Relaxed surfaces of Mn4Si7 (P-4c2)

Miller indices refer to the conventional cell with roughly a = 5.5 Å, c = 17.5 Å. A slab's termination, or an adsorbate's site, needn't be the most stable one. Unless it was free, the lattice is the bulk crystal's, which may come from another functional.

A (112) slab with CO added as an adsorbate (1 C, 48 Mn, 1 O and 84 Si atoms, net moment 2 μB), relaxed in r2SCAN with the first 69 atoms held:
134
Lattice="7.7259 0 0 0 18.8495 0 0 0 24.8507" pbc="T T F"
Si 7.538 5.024 6.012
Mn 0.128 7.691 5.967
Si 3.35 13.934 6.01
Si 0.787 13.724 6.114
Mn 5.894 13.721 6.06
Si 7.618 2.607 6.203
Mn 1.951 3.829 6.45
Si 5.942 9.087 6.538
Si 1.334 9.83 6.491
Si 2.167 1.339 6.66
Mn 7.724 0.244 6.761
Mn 3.757 9.785 6.759
Si 1.934 17.783 6.81
Si 1.749 6.121 6.93
Si 7.249 15.922 7.019
Si 5.229 11.655 7.244
Mn 1.954 15.523 7.173
Si 5.791 3.601 7.341
Mn 5.903 6.029 7.34
Si 2.592 11.867 7.283
Si 3.837 4.9 7.483
Mn 0.068 11.846 7.456
Si 4.251 15.879 7.498
Si 5.705 1.028 7.601
Si 4.187 7.625 7.599
Mn 3.856 2.392 7.872
Si 3.785 18.604 7.932
Mn 1.908 8.082 8.135
Mn 5.829 17.534 8.084
Si 7.064 7.816 8.282
Mn 3.89 13.699 8.365
Si 6.347 13.994 8.389
Mn 0.033 4.269 8.482
Si 1.342 13.807 8.494
Si 7.718 1.81 8.757
Si 0.634 9.979 8.804
Si 1.971 3.112 8.86
Si 3.203 9.994 8.942
Mn 5.858 10.023 8.941
Si 0.227 17.954 8.958
Mn 1.92 0.671 9.066
Si 1.282 6.142 9.296
Si 2.361 16.313 9.282
Mn 0.013 15.684 9.353
Mn 3.869 6.273 9.5
Si 6.05 5.307 9.713
Mn 1.972 11.95 9.749
Si 4.584 11.964 9.735
Si 7.112 12.015 9.719
Mn 5.84 2.532 9.79
Si 3.992 3.934 9.892
Si 3.885 1.304 10.043
Si 5.467 16.054 9.972
Si 5.905 18.839 10.026
Si 5.218 8.103 10.124
Mn 3.914 17.732 10.311
Si 2.632 8.111 10.384
Mn 0.076 8.291 10.381
Mn 5.813 13.842 10.628
Si 3.348 14.215 10.561
Mn 1.93 4.484 10.811
Si 0.531 14.03 10.809
Si 7.577 3.446 10.988
Mn 7.71 0.754 11.175
Si 1.872 2.068 11.169
Si 1.315 10.179 11.175
Mn 3.896 10.179 11.175
Si 6.466 10.179 11.175
Si 0.531 6.328 11.542
Si 1.872 18.29 11.185
Si 7.574 16.898 11.365
Mn 1.938 15.878 11.54
Mn 5.812 6.522 11.719
Si 3.34 6.131 11.799
Mn 3.917 2.63 12.049
Mn 0.079 12.066 11.966
Si 2.637 12.247 11.963
Si 5.221 12.254 12.225
Si 3.885 0.21 12.319
Si 5.898 1.519 12.302
Si 5.438 4.337 12.4
Si 4.011 16.417 12.454
Mn 5.838 17.844 12.543
Mn 1.972 8.415 12.601
Si 4.587 8.402 12.605
Si 7.122 8.353 12.626
Si 6.07 15.028 12.643
Mn 3.878 14.082 12.847
Mn 7.723 4.672 12.998
Si 1.292 14.214 13.048
Si 2.295 3.951 13.088
Mn 1.937 0.868 13.305
Si 0.199 2.382 13.442
Mn 5.861 10.339 13.405
Si 3.207 10.369 13.406
Si 0.639 10.384 13.544
Si 1.997 17.228 13.507
Si 0.014 18.535 13.537
Mn 0.052 16.082 13.844
Si 1.346 6.557 13.852
Si 6.343 6.413 13.952
Mn 3.89 6.691 13.98
Si 7.072 12.541 14.065
Mn 1.913 12.277 14.206
Mn 5.808 2.863 14.283
Si 3.782 1.728 14.517
Mn 3.885 17.956 14.493
Si 5.763 0.463 14.69
Si 4.212 4.509 14.828
Si 4.183 12.742 14.759
Mn 0.068 8.521 14.885
Si 3.854 15.433 14.865
Mn 5.915 14.317 15.012
Si 5.811 16.727 14.998
Si 2.591 8.5 15.061
Si 5.225 8.714 15.093
Mn 1.939 4.84 15.178
Si 7.222 4.544 15.323
Si 1.737 14.231 15.412
Mn 0.085 1.079 15.49
Si 1.808 2.57 15.537
Mn 3.757 10.579 15.59
Si 2.201 0.15 15.69
Si 5.938 11.287 15.81
Si 1.334 10.535 15.858
Mn 2.003 16.497 15.919
Si 7.69 17.721 16.008
Si 0.802 6.67 16.241
Si 3.347 6.432 16.335
Mn 5.895 6.669 16.288
Si 7.545 15.35 16.336
Mn 0.126 12.671 16.387
C 7.09 1.633 17.036
O 6.642 1.97 18.046

A (112) slab (48 Mn and 84 Si atoms), relaxed in r2SCAN with the first 69 atoms held:
132
Lattice="7.7259 0 0 0 18.8495 0 0 0 24.8507" pbc="T T F"
Si 7.538 5.024 6.012
Mn 0.128 7.691 5.967
Si 3.35 13.934 6.01
Si 0.787 13.724 6.114
Mn 5.894 13.721 6.06
Si 7.618 2.607 6.203
Mn 1.951 3.829 6.45
Si 5.942 9.087 6.538
Si 1.334 9.83 6.491
Si 2.167 1.339 6.66
Mn 7.724 0.244 6.761
Mn 3.757 9.785 6.759
Si 1.934 17.783 6.81
Si 1.749 6.121 6.93
Si 7.249 15.922 7.019
Si 5.229 11.655 7.244
Mn 1.954 15.523 7.173
Si 5.791 3.601 7.341
Mn 5.903 6.029 7.34
Si 2.592 11.867 7.283
Si 3.837 4.9 7.483
Mn 0.068 11.846 7.456
Si 4.251 15.879 7.498
Si 5.705 1.028 7.601
Si 4.187 7.625 7.599
Mn 3.856 2.392 7.872
Si 3.785 18.604 7.932
Mn 1.908 8.082 8.135
Mn 5.829 17.534 8.084
Si 7.064 7.816 8.282
Mn 3.89 13.699 8.365
Si 6.347 13.994 8.389
Mn 0.033 4.269 8.482
Si 1.342 13.807 8.494
Si 7.718 1.81 8.757
Si 0.634 9.979 8.804
Si 1.971 3.112 8.86
Si 3.203 9.994 8.942
Mn 5.858 10.023 8.941
Si 0.227 17.954 8.958
Mn 1.92 0.671 9.066
Si 1.282 6.142 9.296
Si 2.361 16.313 9.282
Mn 0.013 15.684 9.353
Mn 3.869 6.273 9.5
Si 6.05 5.307 9.713
Mn 1.972 11.95 9.749
Si 4.584 11.964 9.735
Si 7.112 12.015 9.719
Mn 5.84 2.532 9.79
Si 3.992 3.934 9.892
Si 3.885 1.304 10.043
Si 5.467 16.054 9.972
Si 5.905 18.839 10.026
Si 5.218 8.103 10.124
Mn 3.914 17.732 10.311
Si 2.632 8.111 10.384
Mn 0.076 8.291 10.381
Mn 5.813 13.842 10.628
Si 3.348 14.215 10.561
Mn 1.93 4.484 10.811
Si 0.531 14.03 10.809
Si 7.577 3.446 10.988
Mn 7.71 0.754 11.175
Si 1.872 2.068 11.169
Si 1.315 10.179 11.175
Mn 3.896 10.179 11.175
Si 6.466 10.179 11.175
Si 0.531 6.328 11.542
Si 1.872 18.29 11.181
Si 7.576 16.91 11.364
Mn 1.93 15.874 11.54
Mn 5.813 6.516 11.723
Si 3.348 6.143 11.792
Mn 3.915 2.625 12.04
Mn 0.076 12.067 11.969
Si 2.631 12.248 11.966
Si 5.217 12.254 12.226
Si 3.884 0.204 12.307
Si 5.905 1.517 12.325
Si 5.467 4.305 12.377
Si 3.992 16.423 12.46
Si 7.112 8.343 12.632
Mn 1.972 8.407 12.601
Si 4.584 8.394 12.614
Si 6.051 15.048 12.638
Mn 5.839 17.826 12.56
Mn 3.869 14.084 12.851
Mn 0.013 4.673 12.998
Si 2.359 4.04 13.069
Si 1.28 14.216 13.055
Mn 1.92 0.839 13.283
Si 0.224 2.403 13.391
Mn 5.858 10.335 13.408
Si 3.202 10.364 13.407
Si 0.633 10.379 13.547
Si 1.97 17.246 13.49
Si 7.717 18.548 13.594
Si 1.344 6.551 13.857
Mn 0.033 16.09 13.867
Si 6.347 6.363 13.961
Mn 3.891 6.664 13.987
Si 7.061 12.541 14.068
Mn 1.907 12.277 14.213
Mn 5.828 2.825 14.266
Si 3.783 1.753 14.418
Mn 3.856 17.966 14.479
Si 5.704 0.481 14.755
Si 4.251 4.485 14.85
Si 4.186 12.733 14.752
Mn 0.068 8.512 14.894
Si 3.837 15.457 14.867
Mn 5.901 14.326 15.012
Si 5.791 16.755 15.006
Si 2.594 8.491 15.066
Si 5.227 8.704 15.103
Mn 1.956 4.833 15.174
Si 7.253 4.433 15.331
Si 1.752 14.234 15.42
Si 1.931 2.575 15.542
Mn 7.723 1.263 15.586
Mn 3.758 10.573 15.59
Si 2.163 0.17 15.689
Si 5.945 11.265 15.814
Si 1.336 10.529 15.86
Mn 1.952 16.528 15.9
Si 7.619 17.75 16.146
Si 0.785 6.632 16.236
Si 3.348 6.421 16.343
Mn 5.893 6.639 16.292
Si 7.54 15.332 16.334
Mn 0.127 12.667 16.382

A (104) slab (64 Mn and 112 Si atoms, net moment 8 μB), relaxed in r2SCAN with the first 68 atoms held:
176
Lattice="5.463 0 0 0 27.8052 0 0 0 27.6675" pbc="T T F"
Si 4.593 5.778 11.521
Si 0.87 19.68 11.521
Mn 2.732 7.1 11.628
Mn 2.732 21.003 11.628
Mn 0 3.68 11.699
Mn 0 10.632 11.699
Mn 0 17.583 11.699
Mn 0 24.534 11.699
Mn 2.732 0.261 11.77
Mn 2.732 14.163 11.77
Si 1.891 9.231 11.935
Si 3.572 23.134 11.935
Mn 2.732 4.303 12.491
Mn 0 7.793 12.509
Mn 2.732 18.206 12.491
Mn 0 21.696 12.509
Mn 0 0.91 12.596
Mn 2.732 11.323 12.578
Si 4.61 12.684 12.56
Mn 0 14.813 12.596
Mn 2.732 25.226 12.578
Si 0.853 26.587 12.56
Si 3.639 2.247 12.827
Si 1.824 16.149 12.827
Si 1.08 5.805 13.02
Si 4.383 19.708 13.02
Si 4.217 9.566 13.403
Si 1.246 23.469 13.403
Si 1.759 13.258 13.629
Si 3.705 27.16 13.629
Si 0.87 3.014 13.696
Si 4.593 16.916 13.696
Si 3.572 6.897 13.771
Si 1.891 20.8 13.771
Si 1.824 0.82 13.949
Si 0.853 10.986 13.896
Si 3.639 14.723 13.949
Si 4.61 24.889 13.896
Si 4.383 4.465 14.075
Si 1.08 18.367 14.075
Si 1.246 8.245 14.442
Si 4.217 22.148 14.442
Si 3.705 11.89 14.706
Si 1.759 25.793 14.706
Si 4.593 1.484 14.899
Si 0.87 15.387 14.899
Mn 2.732 2.807 15.006
Mn 2.732 16.709 15.006
Mn 0 6.338 15.077
Mn 2.732 9.87 15.148
Mn 0 13.29 15.077
Mn 0 20.241 15.077
Mn 2.732 23.772 15.148
Mn 0 27.192 15.077
Si 1.891 4.938 15.313
Si 3.572 18.84 15.313
Mn 2.732 0.01 15.869
Mn 0 3.5 15.887
Si 4.61 8.39 15.938
Mn 2.732 13.913 15.869
Mn 0 17.402 15.887
Si 0.853 22.293 15.938
Mn 2.732 7.03 15.956
Mn 0 10.52 15.974
Mn 2.732 20.933 15.956
Mn 0 24.422 15.974
Si 1.824 11.856 16.205
Si 3.639 25.759 16.205
Si 4.313 6.157 7.23
Si 1.15 20.06 7.23
Si 1.232 9.75 7.3
Si 4.231 23.652 7.3
Si 4.34 3.002 7.718
Si 3.792 13.383 7.666
Si 1.123 16.905 7.718
Si 1.671 27.286 7.666
Si 1.62 6.579 7.878
Si 3.844 20.482 7.878
Si 4.344 9.992 8.016
Si 1.119 23.895 8.016
Mn 2.594 11.354 8.248
Mn 2.869 25.257 8.248
Mn 0.049 1.03 8.33
Mn 2.747 4.603 8.294
Mn 5.383 7.996 8.334
Mn 5.414 14.932 8.33
Mn 2.716 18.505 8.294
Mn 0.08 21.898 8.334
Si 1.719 13.46 8.82
Si 3.744 27.363 8.82
Si 0.921 3.107 9
Si 4.542 17.009 9
Mn 2.768 1.677 9.146
Mn 2.636 8.678 9.148
Mn 5.319 12.041 9.089
Mn 2.695 15.58 9.146
Mn 2.827 22.581 9.148
Mn 0.144 25.943 9.089
Mn 5.429 5.216 9.201
Mn 0.034 19.119 9.201
Si 3.582 6.606 9.464
Si 1.881 20.509 9.464
Si 0.92 10.063 9.663
Si 4.543 23.966 9.663
Si 4.308 13.87 10.143
Si 1.155 27.773 10.143
Si 3.728 3.695 10.19
Si 1.735 17.598 10.19
Si 0.864 7.313 10.297
Si 4.599 21.215 10.297
Si 3.491 11.046 10.372
Si 1.972 24.948 10.372
Si 4.642 1.49 10.525
Si 0.821 15.393 10.525
Si 1.79 5.111 10.563
Si 3.673 19.014 10.563
Si 4.361 8.73 10.697
Si 1.102 22.633 10.697
Si 1.249 12.481 11.069
Si 4.214 26.384 11.069
Si 1.773 2.308 11.277
Si 3.69 16.211 11.277
Si 1.041 1.484 16.428
Si 4.422 15.387 16.428
Si 4.219 5.302 16.846
Si 1.244 19.205 16.846
Si 1.69 8.975 17.002
Si 3.773 22.877 17.002
Si 3.564 2.492 17.132
Si 4.573 12.597 17.075
Si 1.899 16.394 17.132
Si 0.89 26.5 17.075
Si 0.829 6.703 17.316
Si 4.634 20.606 17.316
Si 3.618 10.413 17.353
Si 1.845 24.316 17.353
Si 4.4 0.143 17.453
Si 1.063 14.046 17.453
Si 1.347 3.852 17.697
Si 4.116 17.755 17.697
Si 3.566 7.602 18.061
Si 1.897 21.505 18.061
Si 0.831 11.051 18.259
Si 4.632 24.953 18.259
Mn 2.718 12.45 18.391
Mn 2.745 26.353 18.391
Mn 5.394 2.038 18.476
Mn 5.35 8.978 18.466
Mn 0.069 15.941 18.476
Mn 0.113 22.881 18.466
Mn 2.6 5.561 18.619
Mn 2.863 19.463 18.619
Si 1.759 0.633 18.739
Si 3.704 14.536 18.739
Si 4.43 4.135 19.221
Si 1.033 18.038 19.221
Mn 2.63 2.702 19.333
Mn 2.636 9.67 19.27
Mn 0.056 13.058 19.329
Mn 2.833 16.605 19.333
Mn 2.827 23.572 19.27
Mn 5.407 26.961 19.329
Mn 5.32 6.242 19.359
Mn 0.143 20.145 19.359
Si 1.569 7.676 19.73
Si 3.894 21.578 19.73
Si 4.298 11.137 19.798
Si 1.165 25.04 19.798
Si 3.88 0.788 19.941
Si 1.583 14.691 19.941
Si 1.121 4.34 20.167
Si 4.342 18.242 20.167
Si 3.988 7.926 20.372
Si 1.738 11.605 20.439
Si 1.475 21.828 20.372
Si 3.725 25.508 20.439

A (104) slab (64 Mn and 112 Si atoms, net moment 1.7 μB), relaxed in r2SCAN with the first 70 atoms held:
176
Lattice="5.463 0 0 0 27.8052 0 0 0 27.7923" pbc="T T F"
Si 3.705 7.597 11.452
Si 1.759 21.499 11.452
Si 0.87 11.094 11.646
Si 4.593 24.996 11.646
Mn 0 2.045 11.824
Mn 0 8.996 11.824
Mn 2.732 12.416 11.752
Mn 0 15.947 11.824
Mn 0 22.899 11.824
Mn 2.732 26.318 11.752
Mn 2.732 5.576 11.895
Mn 2.732 19.479 11.895
Si 1.891 0.644 12.06
Si 3.572 14.547 12.06
Mn 2.732 9.619 12.616
Mn 0 13.109 12.633
Mn 2.732 23.522 12.616
Mn 0 27.012 12.633
Mn 2.732 2.737 12.703
Si 4.61 4.097 12.685
Mn 0 6.226 12.721
Mn 2.732 16.639 12.703
Si 0.853 18 12.685
Mn 0 20.129 12.721
Si 1.824 7.563 12.952
Si 3.639 21.465 12.952
Si 4.383 11.121 13.145
Si 1.08 25.024 13.145
Si 4.217 0.979 13.528
Si 1.246 14.882 13.528
Si 1.759 4.671 13.754
Si 4.593 8.33 13.82
Si 3.705 18.574 13.754
Si 0.87 22.232 13.82
Si 1.891 12.213 13.896
Si 3.572 26.115 13.896
Si 0.853 2.399 14.021
Si 4.61 16.302 14.021
Si 3.639 6.136 14.074
Si 1.824 20.039 14.074
Si 1.08 9.78 14.2
Si 4.383 23.683 14.2
Si 4.217 13.561 14.567
Si 1.246 27.464 14.567
Si 3.705 3.303 14.83
Si 1.759 17.206 14.83
Si 0.87 6.8 15.024
Si 4.593 20.703 15.024
Mn 2.732 8.122 15.131
Mn 2.732 22.025 15.131
Mn 0 4.703 15.202
Mn 0 11.654 15.202
Mn 0 18.605 15.202
Mn 0 25.557 15.202
Mn 2.732 1.283 15.273
Mn 2.732 15.186 15.273
Si 3.572 10.254 15.438
Si 1.891 24.156 15.438
Mn 2.732 5.326 15.994
Mn 0 8.816 16.012
Mn 2.732 19.228 15.994
Mn 0 22.718 16.012
Mn 0 1.933 16.099
Mn 2.732 12.346 16.081
Si 0.853 13.706 16.063
Mn 0 15.835 16.099
Mn 2.732 26.248 16.081
Si 4.61 27.609 16.063
Si 1.824 3.269 16.33
Si 3.639 17.172 16.33
Si 3.63 6.949 6.984
Si 4.243 25.425 7.327
Si 1.228 1.134 7.402
Si 1.066 11.394 7.394
Si 4.269 15.075 7.415
Si 1.52 7.956 7.613
Si 3.802 4.747 7.786
Si 1.644 18.632 7.8
Si 4.327 22.235 7.878
Si 3.905 11.803 8
Si 1.607 25.795 7.996
Si 1.119 15.316 8.127
Si 4.36 1.423 8.166
Mn 2.578 2.761 8.378
Mn 2.717 9.848 8.402
Mn 2.878 16.68 8.388
Mn 0.084 20.248 8.444
Mn 2.723 23.808 8.432
Mn 5.456 6.372 8.477
Mn 0.09 13.291 8.487
Mn 5.376 27.222 8.475
Si 3.788 18.765 8.715
Si 1.748 4.879 9.008
Mn 5.338 3.479 9.214
Si 4.669 8.406 9.223
Mn 2.832 13.968 9.248
Mn 0.117 17.382 9.229
Si 0.907 22.31 9.217
Mn 2.639 0.096 9.264
Mn 2.775 6.955 9.348
Mn 2.757 20.871 9.274
Mn 5.418 24.428 9.311
Mn 0.025 10.551 9.388
Si 1.892 11.895 9.574
Si 3.573 25.819 9.591
Si 0.916 1.482 9.779
Si 4.564 15.355 9.781
Si 4.342 5.313 10.286
Si 1.74 8.998 10.291
Si 1.144 19.157 10.291
Si 3.713 22.884 10.334
Si 4.608 12.603 10.429
Si 0.864 26.534 10.425
Si 3.495 2.482 10.499
Si 1.929 16.352 10.485
Si 0.854 6.812 10.655
Si 3.658 10.419 10.696
Si 4.601 20.641 10.659
Si 1.784 24.328 10.695
Si 4.361 0.147 10.82
Si 1.102 14.03 10.817
Si 4.152 17.778 11.097
Si 1.236 3.896 11.219
Si 4.403 6.816 16.534
Si 1.053 20.702 16.53
Si 1.217 10.643 16.989
Si 4.265 24.525 17.029
Si 1.677 0.381 17.122
Si 3.757 14.315 17.125
Si 4.574 4.004 17.205
Si 0.852 17.908 17.214
Si 1.9 7.836 17.263
Si 3.595 21.82 17.278
Si 4.636 12.059 17.44
Si 3.609 1.819 17.479
Si 1.814 15.734 17.494
Si 0.842 25.9 17.454
Si 1.068 5.46 17.574
Si 4.377 19.408 17.584
Si 4.107 9.181 17.803
Si 1.428 23.058 17.756
Si 1.879 12.912 18.174
Si 3.558 26.836 18.168
Si 0.834 2.457 18.379
Mn 2.712 3.863 18.532
Mn 5.337 0.393 18.595
Mn 0.064 7.373 18.632
Mn 0.081 14.286 18.565
Si 4.575 16.396 18.584
Mn 2.72 17.792 18.562
Mn 5.427 21.327 18.621
Mn 2.87 10.887 18.725
Mn 2.604 24.815 18.744
Si 3.695 5.943 18.843
Si 1.8 19.916 18.856
Si 1.069 9.473 19.321
Mn 2.629 1.07 19.401
Mn 0.048 4.463 19.441
Mn 2.785 14.906 19.407
Mn 5.453 18.446 19.43
Mn 2.664 21.959 19.403
Mn 2.835 8.01 19.466
Mn 0.15 11.547 19.454
Mn 5.309 25.448 19.499
Si 4.332 23.366 19.567
Si 4.314 2.52 19.911
Si 3.893 12.935 19.85
Si 1.15 16.434 19.931
Si 1.535 26.884 19.88
Si 1.637 6.048 20.066
Si 3.86 20.057 20.06
Si 4.369 9.622 20.233
Si 1.122 23.471 20.173
Si 1.44 13.203 20.475
Si 3.899 27.029 20.489
Si 1.699 2.982 20.578

A (113) slab (64 Mn and 112 Si atoms, net moment 2.4 μB), relaxed in r2SCAN with the first 66 atoms held:
176
Lattice="7.7259 0 0 3.863 20.7344 0 0 0 26.9808" pbc="T T F"
Si 2.496 2.175 11.214
Mn 7.726 2.509 11.245
Mn 1.931 6.131 11.357
Si 7.098 6.295 11.381
Si 4.491 6.214 11.501
Si 7.887 12.317 11.549
Mn 7.726 9.939 11.595
Si 2.219 10.758 11.597
Si 0.456 0.297 11.737
Mn 9.657 13.747 11.833
Si 7.726 14.945 11.858
Mn 7.726 17.369 11.945
Si 9.73 16.271 11.962
Mn 5.794 0.5 12.22
Si 7.27 20.71 12.214
Si 1.283 4.216 12.396
Mn 3.863 4.216 12.396
Si 6.443 4.216 12.396
Si 5.507 10.248 12.353
Si 9.37 18.917 12.438
Mn 5.794 7.932 12.571
Si 3.407 8.456 12.578
Mn 3.863 11.796 12.847
Si 5.867 12.895 12.83
Si 3.863 14.221 12.933
Mn 5.794 15.418 12.959
Si 8.182 8.135 13.055
Si 4.024 16.849 13.242
Si 6.082 18.408 13.194
Mn 3.863 19.227 13.197
Si 4.491 2.217 13.29
Si 7.098 2.136 13.411
Mn 1.931 2.301 13.434
Mn 7.726 5.923 13.546
Si 2.496 6.256 13.577
Si 5.23 6.076 13.844
Mn 1.931 9.787 13.822
Si 7.565 10.789 13.816
Si 9.585 12.193 13.872
Mn 7.726 13.503 13.997
Si 9.585 14.814 14.123
Si 1.367 0.196 14.151
Si 7.565 16.218 14.179
Mn 9.657 17.219 14.173
Si 6.359 0.016 14.418
Mn 3.863 0.349 14.448
Mn 5.794 3.972 14.561
Si 3.235 4.136 14.584
Si 8.354 4.055 14.705
Mn 3.863 7.78 14.798
Si 6.082 8.599 14.801
Si 4.024 10.158 14.753
Si 8.182 18.872 14.94
Mn 5.794 11.588 15.036
Si 3.863 12.786 15.062
Mn 3.863 15.21 15.148
Si 5.867 14.112 15.165
Si 11.133 18.551 15.417
Mn 5.794 19.075 15.424
Si 2.58 2.057 15.599
Si 5.146 2.057 15.599
Mn 7.726 2.057 15.599
Si 1.644 8.089 15.557
Si 5.507 16.758 15.642
Mn 1.931 5.773 15.775
Si 7.27 6.297 15.781
Mn 7.601 10.588 7.032
Si 4.928 10.538 7.167
Si 2.326 11.107 7.17
Si 9.618 16.352 7.251
Mn 9.559 13.829 7.41
Si 7.41 15.031 7.467
Si 9.713 18.851 7.555
Mn 7.71 17.665 7.71
Mn 5.825 0.671 7.824
Si 1.166 4.67 7.786
Si 6.343 4.656 7.83
Si 7.547 20.179 7.756
Mn 3.79 4.651 7.89
Si 8.463 8.399 8.011
Si 3.22 8.627 7.979
Mn 5.804 8.519 8.059
Si 6.27 12.461 8.39
Si 4.17 14.414 8.441
Si 3.825 17.08 8.37
Mn 3.882 12.176 8.489
Si 4.404 2.467 8.561
Si 5.769 18.373 8.746
Mn 5.782 15.956 8.761
Si 7.166 2.434 8.905
Mn 3.75 19.442 8.862
Mn 1.903 2.705 9.01
Si 5.1 6.414 8.993
Si 2.454 6.499 8.956
Mn 7.715 6.461 9.183
Si 1.503 0.375 9.282
Mn 1.94 10.121 9.378
Si 7.254 10.432 9.412
Si 9.426 12.363 9.431
Si 9.771 15.068 9.581
Si 4.383 10.268 9.72
Mn 7.752 13.937 9.651
Si 7.756 16.31 9.78
Mn 9.677 17.576 9.761
Mn 3.818 0.596 9.98
Si 7.829 18.983 10.019
Si 8.328 4.426 10.098
Si 9.855 20.427 10.097
Si 3.207 4.383 10.191
Mn 5.786 4.432 10.177
Mn 3.847 8.092 10.288
Si 6.349 8.354 10.366
Si 9.031 8.219 10.511
Mn 5.809 11.934 10.656
Si 3.75 12.967 10.672
Si 5.742 14.347 10.651
Mn 3.863 15.652 10.827
Si 5.25 2.306 10.897
Si 5.746 16.964 10.908
Si 3.733 18.263 11.038
Mn 5.772 19.366 10.989
Mn 7.717 9.641 16.02
Si 2.006 10.711 16.034
Si 4.433 5.933 16.128
Si 7.749 12.036 16.117
Mn 9.654 13.315 16.16
Si 9.82 16.106 16.337
Si 7.825 14.664 16.433
Mn 7.696 17.056 16.379
Si 0.664 0.052 16.602
Si 7.13 20.724 16.645
Mn 5.808 0.107 16.688
Si 6.54 3.956 16.72
Mn 3.908 3.775 16.769
Si 3.742 8.727 16.9
Mn 5.767 7.652 17.046
Si 1.542 3.959 17.086
Si 5.744 10.044 17.054
Mn 3.869 11.358 17.164
Si 5.746 12.671 17.24
Si 3.732 13.911 17.423
Mn 5.761 15.046 17.376
Si 9.069 18.736 17.427
Si 6.29 18.628 17.625
Si 4.096 16.631 17.718
Mn 3.84 18.876 17.676
Mn 1.891 1.781 17.809
Si 1.998 6.767 17.95
Si 7.14 1.817 17.977
Mn 7.728 5.6 17.969
Si 4.509 1.896 18.114
Si 7.787 8.048 18.09
Mn 1.966 9.355 18.053
Si 7.773 10.626 18.278
Mn 7.739 13 18.255
Si 3.974 5.308 18.451
Si 9.716 11.866 18.503
Si 9.336 14.549 18.626
Si 7.21 16.548 18.64
Mn 9.618 16.8 18.552
Mn 5.902 3.8 18.942
Mn 7.723 20.482 18.919
Si 10.262 20.436 19.034
Si 5.033 20.628 19.065
Si 8.362 3.557 19.199
Si 5.979 6.382 19.214
Mn 3.843 7.606 19.188
Mn 5.788 11.262 19.346
Si 5.896 8.834 19.402
Si 3.685 10.117 19.358
Si 6.083 13.897 19.554
Mn 3.93 15.082 19.64
Si 3.873 12.588 19.735
Si 3.43 17.898 19.891
Si 8.542 18.456 19.884
Mn 5.874 18.434 19.992
